Relaxed point defects in Be3Zn2O5 (Cmc21)

Each is one defect in a periodic cell, named by the atoms that it adds and removes. Nearby atoms may have rearranged, and its site needn't be the most stable one. Unless it was free, the lattice is the bulk crystal's, which may come from another functional.

In in place of one Be atom (Be35InO60Zn24, charge +1), loosely relaxed in r2SCAN+rVV10:
120
Lattice="7.2131 -7.5759 0 -7.2131 -7.5759 0 0 5.0506 -9.3203" pbc="T T T"
Be -0.124 -8.385 -9.297
Zn 1.434 -5.807 -9.294
Zn -5.701 -3.603 -9.313
Be 0.019 -3.28 -9.278
Zn -1.451 -0.88 -9.296
Zn 1.527 -0.882 -9.315
Be -0.029 1.729 -9.274
O 0.016 -8.264 -7.685
O -4.086 -5.738 -7.675
O 4.065 -5.733 -7.672
O -3.123 -3.208 -7.684
O 0.005 -3.186 -7.664
O 3.133 -3.204 -7.682
O 4.068 -0.68 -7.673
O -0.014 1.844 -7.659
O -1.444 -6.105 -7.365
O 1.442 -6.074 -7.352
O -5.763 -3.574 -7.356
O 5.772 -3.551 -7.365
O -4.115 -0.692 -7.389
O -1.464 -1.036 -7.345
O 1.438 -1.027 -7.346
Zn -1.556 -9.199 -7.002
Be -2.945 -6.75 -7.011
Be -4.262 -4.229 -7.005
Zn -1.517 -4.173 -7.015
Be 4.278 -4.204 -7.009
Zn 1.545 -4.128 -6.988
Be 2.937 -1.694 -7.015
Zn -1.559 0.9 -6.993
Zn 1.531 0.901 -6.992
Zn 1.441 -9.264 -6.874
Be 0.002 -6.818 -6.944
Be 2.921 -6.687 -6.908
Be -0.003 -1.756 -6.933
Be -2.91 -1.726 -6.916
Be -0.02 3.284 -6.943
O 4.092 -4.34 -5.35
O 3.145 -1.833 -5.363
O -0.008 -11.946 -5.34
O -3.132 -6.871 -5.344
O 0.007 -6.913 -5.338
O 3.114 -6.835 -5.288
O -4.08 -4.35 -5.338
O -0.008 -1.85 -5.329
O -3.109 -1.822 -5.3
O -1.447 -4.005 -5.052
O -1.436 -9.062 -5.04
O 1.451 -9.055 -4.958
O 1.447 -3.996 -5.032
O 1.447 1.04 -5.005
O -1.461 1.051 -5.035
Zn -1.535 -10.986 -4.653
Zn 1.529 -10.998 -4.679
Be -2.929 -8.405 -4.702
Be -4.268 -5.867 -4.686
Zn -1.525 -5.925 -4.71
Be 4.269 -5.848 -4.661
Be -2.921 -3.334 -4.678
Be 2.946 -3.347 -4.686
Zn -1.513 -0.868 -4.651
Zn 1.552 -0.918 -4.711
Be 2.952 -8.374 -4.647
Be -0.01 -8.333 -4.59
Zn 1.503 -5.913 -4.644
Be -0.007 -3.291 -4.617
Be -0.029 1.774 -4.629
O -3.119 -8.291 -3.056
O -0.038 -13.277 -3.024
O -0.016 -8.237 -2.987
O 3.142 -8.247 -2.999
O 4.08 -5.728 -3.01
O -3.118 -3.188 -3.038
O -0.022 -3.221 -3.008
O 3.133 -3.229 -3.026
O -4.095 -5.74 -2.95
O -1.448 -11.14 -2.681
O 1.422 -11.112 -2.731
O -1.429 -6.075 -2.749
O 1.441 -6.075 -2.693
O 1.456 -1.105 -2.733
O -1.426 -1.017 -2.699
Zn -5.749 -6.764 -2.532
Be -4.262 -9.297 -2.381
Zn 1.539 -9.183 -2.357
Be -2.867 -6.791 -2.435
Be 4.27 -4.224 -2.352
Be -4.294 -4.124 -2.422
Be 0.003 -11.856 -2.296
Zn -1.529 -9.22 -2.332
Be 4.295 -9.238 -2.35
Be 0.004 -6.795 -2.293
Be 2.93 -6.728 -2.346
Zn 5.657 -6.673 -2.34
Zn -1.557 -4.165 -2.342
Zn 1.53 -4.146 -2.34
Be -0.01 -1.786 -2.299
O -2.897 -7.034 -0.79
O -4.116 -4.032 -0.781
O 0.047 -11.993 -0.672
O -4.058 -9.421 -0.698
O 4.128 -9.316 -0.684
O 0.01 -6.901 -0.681
O 3.101 -6.846 -0.687
O 4.071 -4.347 -0.687
O -0.047 -1.913 -0.69
O -6.129 -6.815 -0.538
O -1.39 -9.133 -0.354
O 1.465 -8.997 -0.387
O 5.674 -6.504 -0.369
O -1.494 -4.025 -0.362
O 1.438 -4.009 -0.364
In -4.4 -5.891 -0.062
Zn -1.525 -11.051 -0.02
Be -2.862 -8.493 -0.024
Zn 5.724 -8.42 -0.006
Be 2.957 -8.35 -0.028
Be 4.225 -5.857 -0.021
Be 2.944 -3.365 -0.022
Be -2.92 -3.22 -0.016

In in place of one Be atom (Be35InO60Zn24, charge -1), loosely relaxed in r2SCAN+rVV10:
120
Lattice="7.2131 -7.5759 0 -7.2131 -7.5759 0 0 5.0506 -9.3203" pbc="T T T"
Zn 1.491 -5.926 -9.312
Be 0.031 -3.322 -9.268
Zn -1.466 -0.9 -9.28
Zn 1.463 -0.891 -9.296
Be 4.086 -0.762 -9.309
Be -0.014 1.713 -9.252
O -0.019 -8.261 -7.703
O -4.083 -5.712 -7.673
O 4.08 -5.696 -7.665
O -3.098 -3.196 -7.674
O 0.026 -3.199 -7.652
O 3.134 -3.191 -7.671
O 3.992 -0.643 -7.632
O -0.016 1.841 -7.639
O 5.781 -3.541 -7.39
O -3.97 -0.618 -7.354
O -1.453 -6.106 -7.348
O 1.452 -6.091 -7.342
O -5.762 -3.587 -7.348
O -1.405 -1.045 -7.33
O 1.425 -1.025 -7.329
Zn -1.588 -9.19 -7.055
Zn 1.525 -9.216 -7.016
Be 0.003 -6.831 -6.953
Be -2.964 -6.732 -6.994
Be -4.263 -4.201 -7.015
Zn -1.515 -4.17 -7.019
Zn 1.563 -4.158 -7
Be 4.301 -4.19 -7.02
Be 2.914 -1.688 -6.993
Zn -1.566 0.89 -7.001
Zn 1.541 0.916 -7.001
Be -0.009 3.3 -6.955
Be 2.962 -6.69 -6.905
Be 0.011 -1.766 -6.916
Be -2.878 -1.693 -6.907
O 3.135 -1.827 -5.352
O -0.007 -11.926 -5.35
O -3.131 -6.864 -5.34
O 0.007 -6.909 -5.342
O 3.125 -6.808 -5.255
O -4.064 -4.334 -5.341
O 4.107 -4.327 -5.34
O 0.006 -1.852 -5.313
O -3.076 -1.82 -5.277
O -1.436 -9.053 -5.072
O -1.43 -4.004 -5.054
O 1.466 -9.043 -5.037
O 1.457 -3.997 -5.039
O -1.451 1.059 -5.048
O 1.456 1.062 -5.03
Zn -1.52 -10.966 -4.653
Zn 1.537 -10.972 -4.707
Be -2.924 -8.403 -4.703
Be 2.961 -8.37 -4.664
Be -4.263 -5.852 -4.674
Zn -1.526 -5.92 -4.711
Be -2.903 -3.329 -4.666
Be 2.949 -3.344 -4.681
Zn 1.546 -0.874 -4.701
Be 0.007 -8.344 -4.625
Zn 1.501 -5.911 -4.648
Be 4.291 -5.844 -4.633
Be 0.007 -3.292 -4.61
Zn -1.492 -0.846 -4.637
Be -0.02 1.792 -4.641
O -0.025 -13.241 -3.07
O -3.098 -8.298 -3.067
O 0.005 -8.258 -3.008
O 3.142 -8.256 -2.997
O -4.058 -5.742 -3
O 4.12 -5.743 -2.977
O -3.09 -3.194 -3.027
O -0.006 -3.23 -3.007
O 3.131 -3.238 -3.025
O -1.394 -6.07 -2.765
O 1.478 -1.1 -2.764
O -1.453 -11.119 -2.686
O 1.445 -11.115 -2.739
O 1.45 -6.076 -2.699
O -1.416 -1.022 -2.694
Be -4.265 -9.286 -2.382
Be -2.843 -6.79 -2.419
Zn -5.73 -6.715 -2.403
Be -4.26 -4.152 -2.39
Be 0.005 -11.851 -2.309
Zn -1.522 -9.205 -2.299
Zn 1.554 -9.2 -2.339
Be 4.314 -9.239 -2.341
Be 0.015 -6.812 -2.299
Be 2.943 -6.733 -2.339
Zn -1.535 -4.167 -2.305
Be 4.271 -4.227 -2.344
Zn 1.536 -4.149 -2.312
Be 0.022 -1.784 -2.281
Zn 5.755 -6.671 -2.227
O -6.813 -7.063 -0.816
O -2.788 -7.049 -0.82
O -4.046 -4.097 -0.774
O -0.001 -11.994 -0.688
O -4.072 -9.402 -0.702
O 4.159 -9.304 -0.674
O 0.007 -6.946 -0.688
O 3.018 -6.852 -0.677
O 4.015 -4.313 -0.686
O 0 -1.994 -0.693
O 1.476 -9.067 -0.365
O -1.382 -9.167 -0.326
O 5.461 -6.421 -0.268
O -1.463 -4.048 -0.333
O 1.441 -4.037 -0.336
Zn 5.82 -8.374 -0.066
In -4.543 -6.06 -0.073
Be -0.251 -13.459 -0.011
Zn -1.553 -11.08 -0.002
Zn -5.72 -8.462 -0.035
Be -2.861 -8.466 -0.038
Be 2.967 -8.365 -0.021
Be 2.917 -3.318 -0.02
Be -2.91 -3.24 -0.019

In in place of one Be atom (Be35InO60Zn24, atomic moments summing to 0.7 μB), loosely relaxed in r2SCAN+rVV10:
120
Lattice="7.2131 -7.5759 0 -7.2131 -7.5759 0 0 5.0506 -9.3203" pbc="T T T"
Be -0.172 -8.38 -9.309
Zn 1.465 -5.874 -9.304
Zn -5.705 -3.54 -9.31
Be 0.023 -3.294 -9.272
Zn -1.475 -0.884 -9.289
Zn 1.507 -0.875 -9.309
Be -0.028 1.731 -9.269
O -0.006 -8.258 -7.688
O -4.083 -5.733 -7.677
O 4.069 -5.717 -7.669
O -3.11 -3.206 -7.676
O 0.016 -3.189 -7.658
O 3.134 -3.2 -7.68
O 4.051 -0.674 -7.665
O -0.018 1.844 -7.654
O -1.448 -6.103 -7.356
O 5.772 -3.549 -7.374
O 1.444 -6.078 -7.341
O -5.762 -3.589 -7.337
O -1.434 -1.041 -7.335
O 1.44 -1.024 -7.34
O -4.045 -0.656 -7.342
Zn -1.561 -9.199 -7.007
Be -2.949 -6.748 -7.009
Be -4.257 -4.221 -7.006
Zn -1.513 -4.17 -7.015
Be 4.284 -4.201 -7.014
Zn 1.552 -4.141 -6.994
Be 2.933 -1.693 -7.011
Zn -1.565 0.893 -7
Zn 1.533 0.909 -6.999
Zn 1.481 -9.242 -6.933
Be 0.001 -6.82 -6.945
Be 2.936 -6.688 -6.9
Be 0.007 -1.758 -6.927
Be -2.894 -1.712 -6.906
Be -0.019 3.288 -6.944
O 3.145 -1.832 -5.363
O -0.012 -11.938 -5.342
O -3.132 -6.873 -5.349
O 0.005 -6.913 -5.336
O 3.116 -6.819 -5.266
O -4.068 -4.345 -5.342
O 4.095 -4.335 -5.347
O -3.089 -1.822 -5.282
O 0.004 -1.848 -5.322
O -1.436 -4.004 -5.05
O -1.435 -9.061 -5.044
O 1.457 -9.051 -4.988
O 1.451 -3.994 -5.032
O -1.46 1.055 -5.041
O 1.45 1.051 -5.019
Zn -1.534 -10.982 -4.652
Zn 1.534 -10.989 -4.695
Be -2.926 -8.406 -4.702
Be 2.956 -8.373 -4.654
Be -4.262 -5.861 -4.687
Zn -1.527 -5.923 -4.711
Be 4.273 -5.844 -4.651
Be -2.91 -3.332 -4.671
Be 2.946 -3.345 -4.685
Zn 1.558 -0.897 -4.709
Be -0.001 -8.339 -4.599
Zn 1.498 -5.91 -4.645
Be 0 -3.288 -4.614
Zn -1.499 -0.857 -4.645
Be -0.028 1.781 -4.637
O -3.115 -8.295 -3.064
O -0.039 -13.265 -3.045
O 3.141 -8.251 -2.996
O -0.006 -8.247 -2.99
O -4.072 -5.742 -2.993
O 4.089 -5.731 -2.998
O -3.106 -3.191 -3.035
O -0.018 -3.22 -3.005
O 3.131 -3.231 -3.026
O -1.414 -6.077 -2.757
O -1.455 -11.131 -2.686
O 1.43 -11.121 -2.738
O 1.443 -6.075 -2.692
O 1.463 -1.102 -2.75
O -1.421 -1.014 -2.692
Zn -5.729 -6.738 -2.51
Be -4.266 -9.292 -2.381
Be -2.861 -6.79 -2.431
Be -4.279 -4.143 -2.411
Be -0.001 -11.853 -2.303
Zn -1.53 -9.212 -2.319
Zn 1.545 -9.196 -2.348
Be 4.3 -9.242 -2.347
Be 0.007 -6.803 -2.29
Be 2.931 -6.732 -2.343
Zn 5.684 -6.666 -2.316
Zn -1.55 -4.171 -2.33
Be 4.268 -4.224 -2.348
Zn 1.531 -4.146 -2.334
Be 0.003 -1.781 -2.293
O -2.864 -7.04 -0.81
O -4.085 -4.076 -0.788
O 0.008 -11.98 -0.682
O -4.063 -9.418 -0.699
O 4.13 -9.32 -0.682
O 0.007 -6.911 -0.677
O 3.072 -6.852 -0.683
O 4.05 -4.342 -0.687
O -0.035 -1.926 -0.689
O -6.329 -6.864 -0.634
O 1.465 -9.034 -0.376
O 5.608 -6.487 -0.351
O -1.477 -4.027 -0.355
O 1.437 -4.01 -0.358
O -1.391 -9.137 -0.343
Zn -1.545 -11.048 -0.011
Be -2.865 -8.475 -0.029
Be 2.953 -8.362 -0.026
Zn 5.74 -8.409 -0.028
In -4.496 -5.978 -0.043
Be 4.185 -5.851 -0.015
Be 2.934 -3.349 -0.023
Be -2.924 -3.241 -0.022

In in place of one Be atom (Be35InO60Zn24, charge +1), loosely relaxed in HSE06:
120
Lattice="7.2131 -7.5759 0 -7.2131 -7.5759 0 0 5.0506 -9.3203" pbc="T T T"
Be -0.118 -8.384 -9.298
Zn 1.437 -5.803 -9.295
Be 0.018 -3.278 -9.278
Zn -1.44 -0.888 -9.29
Zn 1.537 -0.879 -9.315
Be -0.033 1.73 -9.274
O 0.019 -8.261 -7.687
O -4.082 -5.735 -7.68
O 4.062 -5.729 -7.675
O -3.131 -3.204 -7.69
O 0.004 -3.183 -7.667
O 3.136 -3.2 -7.686
O 4.065 -0.677 -7.677
O -0.015 1.848 -7.661
O -1.446 -6.109 -7.354
O -5.761 -3.577 -7.354
O 5.767 -3.554 -7.359
O -4.111 -0.689 -7.396
O 1.448 -6.076 -7.346
O -1.467 -1.038 -7.336
O 1.44 -1.028 -7.339
Zn -1.557 -9.196 -7
Be -2.947 -6.749 -7.013
Be -4.262 -4.229 -7.008
Zn -1.524 -4.169 -7.019
Be 4.274 -4.202 -7.011
Zn 1.548 -4.123 -6.981
Be 2.939 -1.692 -7.017
Zn -1.561 0.905 -6.986
Zn 1.535 0.905 -6.989
Zn 1.444 -9.263 -6.873
Be 0.005 -6.819 -6.946
Be 2.925 -6.688 -6.908
Be -0.002 -1.757 -6.934
Be -2.913 -1.725 -6.918
Be -0.021 3.284 -6.945
O 4.084 -4.341 -5.354
O 3.147 -1.834 -5.367
O -0.012 -11.946 -5.343
O -3.139 -6.873 -5.348
O 0.014 -6.916 -5.342
O 3.125 -6.84 -5.291
O -4.075 -4.356 -5.344
O -0.014 -1.854 -5.333
O -3.118 -1.83 -5.305
O -1.449 -4.007 -5.051
O -1.439 -9.055 -5.034
O 1.454 -9.058 -4.955
O 1.45 -3.994 -5.023
O 1.449 1.044 -4.997
O -1.462 1.055 -5.027
Zn -1.542 -10.982 -4.652
Be -2.931 -8.404 -4.703
Be 2.952 -8.377 -4.651
Be -4.268 -5.868 -4.686
Zn -1.523 -5.935 -4.711
Be 4.269 -5.846 -4.661
Zn -5.681 -3.436 -4.673
Be -2.921 -3.339 -4.681
Be 2.946 -3.346 -4.687
Zn -1.524 -0.871 -4.652
Zn 1.546 -0.924 -4.713
Be -0.007 -8.333 -4.591
Zn 1.516 -5.92 -4.641
Be -0.009 -3.292 -4.62
Be -0.03 1.778 -4.628
O -3.125 -8.286 -3.06
O -0.038 -13.273 -3.025
O -0.016 -8.233 -2.99
O 3.148 -8.243 -3.006
O -4.091 -5.739 -2.952
O 4.078 -5.723 -3.012
O -3.121 -3.188 -3.042
O -0.022 -3.22 -3.012
O 3.138 -3.225 -3.029
O -1.45 -11.138 -2.674
O 1.425 -11.116 -2.722
O -1.43 -6.078 -2.744
O 1.447 -6.078 -2.685
O 1.456 -1.108 -2.731
O -1.432 -1.022 -2.694
Zn -5.746 -6.763 -2.536
Be -4.263 -9.296 -2.384
Zn 1.543 -9.18 -2.361
Be 4.291 -9.24 -2.353
Be -2.868 -6.79 -2.436
Be 4.269 -4.222 -2.353
Be -4.293 -4.127 -2.423
Be 0.001 -11.856 -2.294
Zn -1.535 -9.212 -2.33
Be 0.007 -6.797 -2.294
Be 2.935 -6.728 -2.348
Zn 5.655 -6.671 -2.336
Zn -1.556 -4.163 -2.341
Zn 1.535 -4.145 -2.338
Be -0.013 -1.788 -2.303
O -2.902 -7.032 -0.791
O -4.114 -4.041 -0.782
O 0.046 -11.992 -0.672
O -4.057 -9.42 -0.701
O 4.115 -9.324 -0.689
O 0.017 -6.903 -0.684
O 3.111 -6.849 -0.691
O 4.065 -4.349 -0.69
O -0.056 -1.918 -0.697
O -6.11 -6.803 -0.53
O 1.465 -8.993 -0.384
O 5.678 -6.503 -0.362
O -1.498 -4.026 -0.355
O 1.439 -4.002 -0.358
O -1.394 -9.13 -0.347
In -4.388 -5.891 -0.061
Zn -1.531 -11.054 -0.011
Zn -5.711 -8.661 0.001
Be -2.864 -8.491 -0.027
Zn 5.709 -8.425 -0.007
Be 2.955 -8.35 -0.03
Be 4.228 -5.857 -0.022
Be 2.944 -3.363 -0.024
Be -2.923 -3.223 -0.018

In in place of one Be atom (Be35InO60Zn24, atomic moments summing to 0.7 μB), loosely relaxed in HSE06:
120
Lattice="7.2131 -7.5759 0 -7.2131 -7.5759 0 0 5.0506 -9.3203" pbc="T T T"
Be -0.168 -8.377 -9.314
Zn 1.474 -5.872 -9.301
Zn -5.708 -3.541 -9.313
Be 0.022 -3.293 -9.274
Zn -1.477 -0.901 -9.291
Zn 1.514 -0.889 -9.31
Be -0.028 1.73 -9.267
O 0.001 -8.255 -7.692
O -4.078 -5.728 -7.682
O 4.067 -5.708 -7.671
O -3.115 -3.202 -7.681
O 0.016 -3.186 -7.662
O 3.136 -3.195 -7.683
O 4.046 -0.669 -7.671
O -0.018 1.848 -7.654
O 5.771 -3.548 -7.368
O -1.448 -6.104 -7.348
O 1.45 -6.078 -7.334
O -5.762 -3.589 -7.332
O -1.434 -1.042 -7.33
O 1.44 -1.026 -7.333
O -4.03 -0.644 -7.342
Zn -1.562 -9.193 -7.014
Be -2.949 -6.745 -7.013
Be -4.259 -4.218 -7.01
Zn -1.52 -4.162 -7.018
Be 4.283 -4.197 -7.016
Zn 1.554 -4.136 -6.988
Be 2.934 -1.69 -7.015
Zn -1.569 0.898 -6.999
Zn 1.537 0.913 -6.996
Zn 1.494 -9.234 -6.929
Be 0.005 -6.822 -6.947
Be 2.943 -6.684 -6.9
Be 0.005 -1.76 -6.928
Be -2.894 -1.709 -6.907
Be -0.018 3.288 -6.944
O -3.139 -6.874 -5.356
O 4.088 -4.336 -5.351
O 3.149 -1.834 -5.368
O -0.016 -11.936 -5.343
O 0.014 -6.915 -5.34
O 3.128 -6.823 -5.267
O -4.063 -4.35 -5.347
O -0.005 -1.853 -5.324
O -3.099 -1.831 -5.286
O -1.437 -9.051 -5.044
O 1.46 -9.054 -4.982
O -1.439 -4.007 -5.047
O 1.452 -3.992 -5.025
O -1.462 1.055 -5.036
O 1.449 1.053 -5.012
Zn -1.541 -10.974 -4.653
Be -2.928 -8.403 -4.707
Be 2.955 -8.375 -4.655
Be -4.263 -5.862 -4.688
Zn -1.526 -5.934 -4.717
Be 4.275 -5.842 -4.652
Zn -5.674 -3.427 -4.688
Be -2.911 -3.338 -4.673
Be 2.945 -3.344 -4.687
Zn 1.552 -0.911 -4.715
Be 0.002 -8.337 -4.602
Zn 1.511 -5.918 -4.641
Be -0.003 -3.289 -4.614
Zn -1.513 -0.865 -4.642
Be -0.032 1.786 -4.639
O -0.044 -13.255 -3.051
O -3.122 -8.29 -3.072
O -0.004 -8.244 -2.996
O 3.145 -8.249 -3.001
O -4.071 -5.74 -2.999
O 4.085 -5.725 -3.002
O -3.112 -3.19 -3.037
O -0.019 -3.22 -3.008
O 3.135 -3.227 -3.03
O -1.415 -6.079 -2.757
O 1.462 -1.107 -2.751
O -1.458 -11.125 -2.681
O 1.433 -11.122 -2.728
O 1.446 -6.077 -2.685
O -1.425 -1.016 -2.685
Zn -5.735 -6.738 -2.528
Be -4.267 -9.29 -2.386
Be -2.862 -6.789 -2.437
Be 4.268 -4.22 -2.351
Be -4.279 -4.146 -2.409
Be -0.004 -11.851 -2.301
Zn -1.535 -9.2 -2.319
Zn 1.548 -9.194 -2.347
Be 4.297 -9.243 -2.347
Be 0.008 -6.804 -2.294
Be 2.933 -6.731 -2.346
Zn 5.681 -6.661 -2.315
Zn -1.552 -4.167 -2.326
Zn 1.535 -4.143 -2.329
Be 0.002 -1.785 -2.293
O -2.868 -7.043 -0.819
O -4.082 -4.091 -0.785
O 0.009 -11.975 -0.682
O -4.062 -9.421 -0.705
O 4.121 -9.33 -0.685
O 0.011 -6.916 -0.683
O 3.082 -6.857 -0.688
O 4.045 -4.342 -0.691
O -0.035 -1.934 -0.692
O -6.332 -6.855 -0.647
O 1.466 -9.03 -0.37
O -1.394 -9.135 -0.338
O 5.609 -6.487 -0.345
O -1.479 -4.033 -0.346
O 1.438 -4.014 -0.349
Zn -1.548 -11.052 -0.005
Be -2.869 -8.475 -0.035
Be 2.954 -8.364 -0.028
Zn 5.735 -8.42 -0.025
In -4.474 -5.985 -0.039
Be 4.189 -5.851 -0.019
Be 2.933 -3.349 -0.025
Be -2.924 -3.248 -0.022

In in place of one Be atom (Be35InO60Zn24, charge -1), loosely relaxed in HSE06:
120
Lattice="7.2131 -7.5759 0 -7.2131 -7.5759 0 0 5.0506 -9.3203" pbc="T T T"
Zn 1.498 -5.934 -9.317
Be 0.03 -3.32 -9.268
Zn -1.469 -0.914 -9.278
Zn 1.478 -0.907 -9.285
Be 4.081 -0.755 -9.31
Be -0.014 1.706 -9.25
O -0.005 -8.259 -7.704
O -4.082 -5.706 -7.677
O 4.078 -5.693 -7.667
O -3.109 -3.193 -7.681
O 0.022 -3.192 -7.654
O 3.139 -3.185 -7.674
O 3.976 -0.634 -7.634
O -0.014 1.846 -7.64
O 5.778 -3.538 -7.39
O -3.98 -0.622 -7.365
O -1.454 -6.111 -7.347
O 1.457 -6.091 -7.341
O -5.762 -3.581 -7.344
O -1.412 -1.045 -7.322
O 1.421 -1.029 -7.315
Zn -1.595 -9.18 -7.059
Zn 1.526 -9.213 -6.986
Be 0.007 -6.832 -6.956
Be -2.968 -6.727 -6.998
Be -4.268 -4.2 -7.019
Zn -1.524 -4.165 -7.026
Zn 1.565 -4.152 -7.002
Be 4.301 -4.187 -7.026
Be 2.911 -1.686 -6.992
Zn -1.569 0.896 -6.998
Zn 1.543 0.917 -6.994
Be -0.011 3.302 -6.956
Be 2.965 -6.691 -6.91
Be 0.005 -1.765 -6.909
Be -2.884 -1.693 -6.911
O -0.011 -11.922 -5.351
O 3.144 -1.831 -5.355
O -3.137 -6.862 -5.345
O 0.02 -6.91 -5.346
O 3.139 -6.817 -5.263
O -4.06 -4.338 -5.345
O 4.099 -4.331 -5.346
O 0.001 -1.85 -5.308
O -3.087 -1.825 -5.285
O -1.437 -9.042 -5.07
O -1.432 -4.003 -5.055
O 1.47 -9.045 -5.017
O 1.458 -3.994 -5.036
O -1.449 1.06 -5.04
O 1.457 1.064 -5.021
Zn -1.534 -10.961 -4.659
Be -2.923 -8.399 -4.708
Be 2.962 -8.373 -4.664
Be -4.265 -5.854 -4.672
Zn -1.519 -5.929 -4.72
Zn -5.671 -3.411 -4.693
Be -2.904 -3.333 -4.672
Be 2.948 -3.345 -4.684
Zn 1.552 -0.886 -4.694
Be 0.009 -8.339 -4.623
Zn 1.521 -5.917 -4.647
Be 4.297 -5.845 -4.635
Be 0.005 -3.289 -4.613
Zn -1.507 -0.852 -4.625
Be -0.018 1.798 -4.642
O -0.021 -13.232 -3.073
O -3.107 -8.292 -3.074
O 0.007 -8.252 -3.009
O 3.149 -8.253 -3.002
O -4.058 -5.739 -3.001
O 4.118 -5.74 -2.981
O -3.097 -3.192 -3.034
O -0.006 -3.23 -3.013
O 3.137 -3.234 -3.031
O -1.394 -6.072 -2.769
O 1.479 -1.106 -2.755
O -1.454 -11.116 -2.683
O 1.448 -11.113 -2.727
O 1.455 -6.077 -2.695
O -1.42 -1.026 -2.682
Be -4.263 -9.286 -2.383
Be -2.844 -6.788 -2.426
Zn -5.736 -6.719 -2.405
Be -4.26 -4.153 -2.394
Be 0.004 -11.849 -2.311
Zn -1.528 -9.192 -2.304
Zn 1.558 -9.191 -2.329
Be 4.312 -9.241 -2.339
Be 0.018 -6.81 -2.301
Be 2.946 -6.732 -2.342
Zn -1.54 -4.163 -2.308
Be 4.271 -4.225 -2.349
Zn 1.54 -4.143 -2.307
Be 0.021 -1.791 -2.277
Zn 5.761 -6.663 -2.216
O -6.841 -7.078 -0.814
O -2.794 -7.054 -0.826
O -4.044 -4.099 -0.775
O 0.004 -11.999 -0.694
O -4.068 -9.405 -0.706
O 4.156 -9.31 -0.676
O 0.015 -6.949 -0.691
O 3.03 -6.86 -0.683
O 4.005 -4.311 -0.692
O 0.001 -2.01 -0.697
O 1.477 -9.066 -0.352
O -1.384 -9.167 -0.324
O 5.457 -6.401 -0.251
O -1.465 -4.054 -0.328
O 1.441 -4.045 -0.327
Zn 5.821 -8.367 -0.077
In -4.507 -6.043 -0.078
Be -0.249 -13.46 -0.01
Zn -1.556 -11.086 -0.009
Zn -5.723 -8.479 -0.034
Be -2.862 -8.469 -0.043
Be 2.97 -8.368 -0.022
Be 2.914 -3.317 -0.021
Be -2.907 -3.242 -0.019
